Relaxed structures: I4/mmm Gd2BiO2(001) on I-42m Cu2HgSiTe4(001)

5 cells of Gd2BiO2(001) on 2 of Cu2HgSiTe4(001), with [120] along [110]; the film is strained by −0.3% and −0.3% in the plane and +0.3% along its normal. The learned potential PET-MAD placed the film on the substrate, for up to three pairs of terminations. DFT then relaxed up to 6 Å on each side of the interface, with the rest of the substrate held and the rest of the film rigid, and the same atoms of each slab alone.

The strained slab of I4/mmm Gd2BiO2(001) alone (10 Bi, 20 Gd and 20 O atoms), relaxed in r2SCAN+rVV10:
50
Lattice="6.1213 6.1213 0 -6.1213 6.1213 0 0 0 25.6" pbc="T T F"
Gd -2.773 3.743 7.133
Gd 0.9 4.967 7.133
Gd 4.572 6.191 7.133
Gd -3.997 7.415 7.133
Gd -0.325 8.64 7.133
O 0.287 0.682 8.16
O 1.512 3.131 8.16
O -0.937 4.355 8.16
O -3.385 5.579 8.16
O 2.736 5.579 8.16
O 0.287 6.803 8.16
O -2.161 8.027 8.16
O 3.96 8.027 8.16
O 1.512 9.252 8.16
O -0.937 10.476 8.16
Gd -0.325 2.518 9.398
Gd 3.348 3.743 9.398
Gd -1.549 6.191 9.398
Gd 2.124 7.415 9.398
Gd 0.9 11.088 9.398
Bi -2.774 3.742 11.489
Bi 0.899 4.966 11.489
Bi 4.572 6.191 11.489
Bi -3.998 7.415 11.489
Bi -0.325 8.639 11.489
Gd -0.324 2.506 13.699
Gd 3.348 3.73 13.699
Gd -1.549 6.179 13.699
Gd 2.124 7.403 13.699
Gd 0.9 11.076 13.699
O 0.29 0.674 14.78
O 1.514 3.121 14.779
O -0.934 4.347 14.78
O -3.383 5.57 14.779
O 2.739 5.571 14.78
O 0.29 6.794 14.779
O -2.158 8.019 14.78
O 3.962 8.018 14.779
O 1.514 9.244 14.78
O -0.935 10.467 14.779
Gd -2.77 3.732 15.891
Gd 0.902 4.956 15.891
Gd 4.575 6.181 15.891
Gd -3.995 7.405 15.891
Gd -0.322 8.629 15.891
Bi -0.319 2.502 18.351
Bi 3.354 3.726 18.351
Bi -1.543 6.174 18.351
Bi 2.129 7.399 18.351
Bi 0.905 11.071 18.351
